Relaxed point defects in CaNa9Zr24N36 (P2/m)

Each is one defect in a periodic cell, named by the atoms that it adds and removes. Nearby atoms may have rearranged, and its site needn't be the most stable one. Unless it was free, the lattice is the bulk crystal's, which may come from another functional.

One interstitial H atom (CaHN36Na9Zr24), relaxed in r2SCAN with the lattice free:
71
Lattice="0.0361 0 -8.3508 0 -9.8352 0 -11.3273 0 -8.3217" pbc="T T T"
N -10.329 -9.83 -14.852
N -10.354 -6.495 -14.92
N -10.354 -3.329 -14.92
Zr -9.417 -8.183 -13.982
Zr -9.417 -1.642 -13.982
Zr -9.385 -4.912 -13.891
N -8.454 -9.83 -12.523
N -11.3 -8.171 -12.505
N -8.449 -6.532 -12.494
N -11.293 -4.912 -12.504
N -8.449 -3.292 -12.494
N -11.3 -1.653 -12.505
Zr -10.271 -9.83 -11.124
Zr -4.65 -9.83 -11.079
Zr -7.485 -8.192 -11.091
Zr -10.352 -6.578 -11.08
Zr -4.679 -6.539 -11.079
Zr -7.526 -4.912 -11.05
Zr -4.679 -3.286 -11.079
Zr -10.352 -3.247 -11.08
Zr -7.485 -1.633 -11.091
N -9.371 -8.209 -10.161
N -9.371 -1.615 -10.161
N -6.54 -9.83 -10.11
N -3.703 -8.179 -10.111
N -6.561 -6.547 -10.095
N -3.727 -4.912 -10.118
N -6.561 -3.278 -10.095
N -3.703 -1.646 -10.111
N -9.445 -4.912 -10.04
Na -2.776 -6.62 -8.351
Na -2.776 -3.205 -8.351
Na -8.675 -9.83 -8.347
Na -2.749 -9.83 -8.326
Na -5.649 -8.204 -8.338
Na -8.489 -6.62 -8.333
Ca -11.31 -4.912 -8.33
Na -5.635 -4.912 -8.335
Na -8.489 -3.205 -8.333
Na -5.649 -1.621 -8.338
N -4.712 -9.83 -6.569
N -7.552 -8.184 -6.575
N -4.701 -6.546 -6.573
N -7.532 -4.912 -6.561
N -1.83 -4.912 -6.641
N -4.701 -3.279 -6.573
N -7.552 -1.641 -6.575
N -1.901 -8.195 -6.547
N -1.901 -1.63 -6.547
Zr -0.912 -9.83 -5.656
Zr -6.613 -9.83 -5.606
Zr -3.767 -8.194 -5.594
Zr -0.906 -6.575 -5.625
Zr -6.598 -6.546 -5.592
Zr -3.751 -4.912 -5.629
Zr -6.598 -3.279 -5.592
Zr -0.906 -3.249 -5.625
Zr -3.767 -1.631 -5.594
N -5.653 -8.19 -4.162
N -2.804 -6.55 -4.169
N -5.644 -4.912 -4.159
N -2.804 -3.275 -4.169
N -5.653 -1.634 -4.162
N -2.792 -9.83 -4.128
Zr -1.877 -4.912 -2.793
Zr -1.873 -8.14 -2.749
Zr -1.873 -1.685 -2.749
N -0.919 -9.83 -1.751
N -0.92 -6.508 -1.776
N -0.92 -3.317 -1.776
H -0.511 -9.83 -0.811
